Relaxed structures from a DFT study of an adlayer of atomic H on Sc/Si-terminated ScSi(010) (axes c < a < b)

They can include metastable forms and reference structures, such as a clean host or a free molecule. Learned potentials proposed many of the starting structures, and made any amorphous part.

A slab (H27Sc32Si32), relaxed in rev-vdW-DF2 with the first 32 atoms held:
91
Lattice="10.8048 0 0 -0.896 10.7675 0 0 0 22.5" pbc="T T F"
Sc 0.619 0.673 6
Sc 6.022 0.673 6
Sc 3.096 3.365 6
Sc 8.499 3.365 6
Sc 0.171 6.057 6
Sc 5.574 6.057 6
Sc 2.648 8.749 6
Sc 8.051 8.749 6
Si 3.321 0.673 6.562
Si 8.723 0.673 6.562
Si 0.395 3.365 6.562
Si 5.798 3.365 6.562
Si 2.873 6.057 6.562
Si 8.275 6.057 6.562
Si -0.053 8.749 6.562
Si 5.35 8.749 6.562
Si 4.559 2.019 8.182
Si 9.961 2.019 8.182
Si 1.634 4.711 8.182
Si 7.036 4.711 8.182
Si 4.111 7.403 8.182
Si 9.514 7.403 8.182
Si 1.186 10.095 8.182
Si 6.588 10.095 8.182
Sc 1.858 2.019 8.744
Sc 7.26 2.019 8.744
Sc 4.335 4.711 8.744
Sc 9.738 4.711 8.744
Sc 1.41 7.403 8.744
Sc 6.812 7.403 8.744
Sc 3.887 10.095 8.744
Sc 9.289 10.095 8.744
Sc 4.648 1.98 10.962
Sc 10.004 1.984 11.03
Sc 1.627 4.686 11.017
Sc 7.027 4.771 11.038
Sc 1.119 10.075 11.044
Sc 6.535 10.16 11.019
Sc 9.518 7.349 11.097
Sc 4.076 7.381 11.13
Si 1.387 7.374 11.313
Si 1.941 1.993 11.368
Si 7.299 2.078 11.369
Si 6.791 7.494 11.351
Si 4.343 4.678 11.465
Si 9.723 4.66 11.454
Si 3.833 10.091 11.509
Si 9.228 10.056 11.478
Si 3.196 3.227 12.925
Si 0.708 0.66 13.049
H 10.298 1.794 13.039
Si 8.462 3.319 12.988
H 1.493 4.705 13.029
Si 7.981 8.681 13.016
Si 5.969 0.851 13.091
H 6.851 5.08 13.063
Si 0.349 5.981 13.056
Si 5.588 6.152 13.079
H 3.478 7.641 13.122
Si 2.258 8.793 13.093
H 6.247 10.43 13.092
H 9.988 7.177 13.15
Sc 3.337 0.642 13.973
Sc 5.048 8.751 13.983
H 10.358 5.237 14.232
H 6.397 7.016 14.249
H 10.676 0.034 14.265
H 1.405 1.626 14.251
H 6.862 1.587 14.324
Sc 5.494 3.379 14.315
H 4.992 5.317 14.296
Sc 2.994 5.476 14.322
H 1.202 6.457 14.283
H 1.416 8.22 14.276
H 4.404 10.748 14.319
Sc 8.68 0.241 14.373
Sc -0.051 3.284 14.387
Sc 8.421 5.659 14.352
Sc -0.497 8.944 14.377
H 3.096 9.446 14.357
H 4.031 7.267 15.041
H 4.447 1.885 15.146
H 1.035 10.272 15.061
H 9.703 1.795 15.219
H 1.539 4.332 15.169
H 6.951 4.569 15.185
H 9.472 7.237 15.215
H 6.339 9.823 15.154
H 4.118 4.304 15.468
H 9.445 4.347 15.487
H 8.917 9.828 15.528

A slab (H27Sc32Si32), relaxed in rev-vdW-DF2 with the first 32 atoms held:
91
Lattice="10.8048 0 0 -0.896 10.7675 0 0 0 22.5" pbc="T T F"
Sc 0.619 0.673 6
Sc 6.022 0.673 6
Sc 3.096 3.365 6
Sc 8.499 3.365 6
Sc 0.171 6.057 6
Sc 5.574 6.057 6
Sc 2.648 8.749 6
Sc 8.051 8.749 6
Si 3.321 0.673 6.562
Si 8.723 0.673 6.562
Si 0.395 3.365 6.562
Si 5.798 3.365 6.562
Si 2.873 6.057 6.562
Si 8.275 6.057 6.562
Si -0.053 8.749 6.562
Si 5.35 8.749 6.562
Si 4.559 2.019 8.182
Si 9.961 2.019 8.182
Si 1.634 4.711 8.182
Si 7.036 4.711 8.182
Si 4.111 7.403 8.182
Si 9.514 7.403 8.182
Si 1.186 10.095 8.182
Si 6.588 10.095 8.182
Sc 1.858 2.019 8.744
Sc 7.26 2.019 8.744
Sc 4.335 4.711 8.744
Sc 9.738 4.711 8.744
Sc 1.41 7.403 8.744
Sc 6.812 7.403 8.744
Sc 3.887 10.095 8.744
Sc 9.289 10.095 8.744
Sc 4.63 2.002 10.982
Sc 9.998 1.968 11.047
Sc 1.575 4.702 10.994
Sc 6.558 10.157 11.013
Sc 6.978 4.763 11.059
Sc 9.533 7.337 11.058
Sc 4.088 7.39 11.092
Sc 1.141 10.084 11.057
Si 1.413 7.391 11.345
Si 1.925 2.003 11.368
Si 7.301 2.07 11.352
Si 9.682 4.647 11.414
Si 6.795 7.482 11.365
Si 4.293 4.687 11.47
Si 9.254 10.041 11.488
Si 3.852 10.084 11.512
Si 3.033 3.328 12.954
Si 8.443 3.333 12.974
H 1.441 4.749 13.002
Si 0.239 5.994 13.011
Si 8.025 8.645 13.013
Si 0.722 0.651 13.064
Si 6.102 0.778 13.066
H 10.293 1.768 13.067
H 4.831 1.917 13.064
H 6.744 5.077 13.085
Si 5.5 6.189 13.075
H 9.837 7.167 13.089
Si 2.461 8.71 13.075
H 6.397 10.335 13.088
Sc 3.311 0.649 13.956
Sc 5.147 8.739 13.973
H 10.253 5.22 14.172
H 5.346 0.014 14.267
H 1.417 1.643 14.267
H 6.877 1.573 14.253
Sc 5.346 3.484 14.332
H 4.893 5.382 14.31
Sc 2.904 5.664 14.255
H 1.008 6.537 14.256
H 6.372 7.007 14.277
H 1.581 8.216 14.273
Sc -0.387 8.9 14.305
H 3.208 9.455 14.326
H 9.838 10.759 14.291
Sc 8.777 0.196 14.376
Sc -0.084 3.301 14.402
Sc 8.327 5.661 14.364
H 4.032 7.329 15.009
H 1.074 10.267 15.043
H 1.469 4.453 15.125
H 9.721 1.784 15.244
H 4.37 1.929 15.157
H 6.852 4.574 15.211
H 9.477 7.22 15.155
H 6.396 9.851 15.171
H 3.974 4.431 15.442
H 9.395 4.367 15.496
H 9.021 9.755 15.495

A slab (H27Sc32Si32), relaxed in rev-vdW-DF2 with the first 32 atoms held:
91
Lattice="10.8048 0 0 -0.896 10.7675 0 0 0 22.5" pbc="T T F"
Sc 0.619 0.673 6
Sc 6.022 0.673 6
Sc 3.096 3.365 6
Sc 8.499 3.365 6
Sc 0.171 6.057 6
Sc 5.574 6.057 6
Sc 2.648 8.749 6
Sc 8.051 8.749 6
Si 3.321 0.673 6.562
Si 8.723 0.673 6.562
Si 0.395 3.365 6.562
Si 5.798 3.365 6.562
Si 2.873 6.057 6.562
Si 8.275 6.057 6.562
Si -0.053 8.749 6.562
Si 5.35 8.749 6.562
Si 4.559 2.019 8.182
Si 9.961 2.019 8.182
Si 1.634 4.711 8.182
Si 7.036 4.711 8.182
Si 4.111 7.403 8.182
Si 9.514 7.403 8.182
Si 1.186 10.095 8.182
Si 6.588 10.095 8.182
Sc 1.858 2.019 8.744
Sc 7.26 2.019 8.744
Sc 4.335 4.711 8.744
Sc 9.738 4.711 8.744
Sc 1.41 7.403 8.744
Sc 6.812 7.403 8.744
Sc 3.887 10.095 8.744
Sc 9.289 10.095 8.744
Sc 4.625 1.996 10.977
Sc 9.997 1.953 11.028
Sc 1.633 4.705 10.98
Sc 7.002 4.747 11.038
Sc 9.537 7.368 11.029
Sc 1.174 10.047 11.015
Sc 6.566 10.14 11.025
Sc 4.077 7.397 11.107
Si 7.255 2.032 11.318
Si 1.386 7.362 11.342
Si 1.907 2.014 11.392
Si 9.748 4.698 11.431
Si 6.825 7.456 11.373
Si 4.308 4.691 11.47
Si 9.267 10.045 11.473
Si 3.868 10.111 11.51
Si 8.487 3.323 12.863
Si 0.752 0.598 12.971
H 9.688 2.054 13.021
Si 3.196 3.22 12.976
H 1.49 4.76 13.02
H 6.836 4.857 13.046
Si 5.568 6.147 13.018
Si 8.008 8.712 13.027
Si 6.017 0.88 13.096
Si 0.323 5.989 13.086
H 9.946 7.177 13.145
H 3.547 7.657 13.113
Si 2.337 8.797 13.085
H 6.302 10.478 13.096
Sc 0.419 3.203 13.912
Sc 3.401 0.645 13.973
Sc 8.335 6.054 13.958
Sc 5.142 8.796 13.97
H 10.79 0.036 14.244
H 1.513 1.546 14.223
H 6.438 6.99 14.203
Sc 8.838 0.312 14.307
H 6.964 1.685 14.28
Sc 5.531 3.447 14.291
H 8.799 3.671 14.316
H 10.295 5.196 14.258
H 5.022 5.366 14.286
Sc 3.043 5.559 14.278
H 1.164 6.471 14.309
H 1.522 8.219 14.286
Sc -0.394 8.952 14.335
H 3.179 9.465 14.333
H 5.392 0.014 14.361
H 4.111 7.31 15.037
H 4.496 1.932 15.131
H 10.01 1.913 15.054
H 1.627 4.338 15.09
H 7.068 4.785 15.076
H 9.451 7.288 15.147
H 6.469 9.881 15.11
H 1.109 10.255 15.065
H 4.155 4.376 15.433
H 9.044 9.894 15.481

A slab (H27Sc32Si32), relaxed in rev-vdW-DF2 with the first 32 atoms held:
91
Lattice="10.8048 0 0 -0.896 10.7675 0 0 0 22.5" pbc="T T F"
Sc 0.619 0.673 6
Sc 6.022 0.673 6
Sc 3.096 3.365 6
Sc 8.499 3.365 6
Sc 0.171 6.057 6
Sc 5.574 6.057 6
Sc 2.648 8.749 6
Sc 8.051 8.749 6
Si 3.321 0.673 6.562
Si 8.723 0.673 6.562
Si 0.395 3.365 6.562
Si 5.798 3.365 6.562
Si 2.873 6.057 6.562
Si 8.275 6.057 6.562
Si -0.053 8.749 6.562
Si 5.35 8.749 6.562
Si 4.559 2.019 8.182
Si 9.961 2.019 8.182
Si 1.634 4.711 8.182
Si 7.036 4.711 8.182
Si 4.111 7.403 8.182
Si 9.514 7.403 8.182
Si 1.186 10.095 8.182
Si 6.588 10.095 8.182
Sc 1.858 2.019 8.744
Sc 7.26 2.019 8.744
Sc 4.335 4.711 8.744
Sc 9.738 4.711 8.744
Sc 1.41 7.403 8.744
Sc 6.812 7.403 8.744
Sc 3.887 10.095 8.744
Sc 9.289 10.095 8.744
Sc 4.649 1.98 10.961
Sc 10.005 1.984 11.031
Sc 1.626 4.686 11.018
Sc 7.027 4.771 11.039
Sc 1.119 10.074 11.044
Sc 6.536 10.16 11.02
Sc 9.518 7.348 11.098
Sc 4.075 7.381 11.13
Si 1.387 7.373 11.313
Si 1.941 1.993 11.368
Si 7.3 2.077 11.368
Si 6.789 7.493 11.351
Si 4.343 4.678 11.464
Si 9.723 4.66 11.453
Si 3.833 10.091 11.509
Si 9.228 10.056 11.479
Si 3.197 3.226 12.924
H 10.298 1.792 13.04
Si 8.463 3.319 12.987
H 1.493 4.704 13.029
Si 7.98 8.681 13.016
Si 0.709 0.659 13.05
Si 5.97 0.853 13.091
H 6.85 5.079 13.063
Si 0.348 5.98 13.058
Si 5.587 6.15 13.078
H 9.988 7.177 13.15
H 3.479 7.642 13.12
Si 2.258 8.793 13.093
H 6.246 10.432 13.091
Sc 3.336 0.642 13.973
Sc 5.046 8.751 13.982
H 10.356 5.234 14.231
H 10.678 0.035 14.268
H 1.406 1.625 14.253
H 6.862 1.587 14.325
Sc 5.49 3.377 14.32
H 4.99 5.316 14.295
Sc 2.991 5.474 14.324
H 1.201 6.456 14.285
H 6.394 7.013 14.251
H 1.416 8.218 14.275
H 4.406 10.748 14.318
Sc 8.681 0.242 14.368
Sc -0.051 3.282 14.389
Sc 8.419 5.656 14.355
Sc -0.497 8.943 14.375
H 3.097 9.444 14.358
H 4.029 7.265 15.039
H 1.036 10.27 15.057
H 9.704 1.793 15.22
H 4.445 1.881 15.151
H 1.537 4.329 15.171
H 6.949 4.566 15.187
H 9.47 7.236 15.214
H 6.34 9.824 15.151
H 4.115 4.302 15.474
H 9.442 4.343 15.489
H 8.916 9.827 15.525
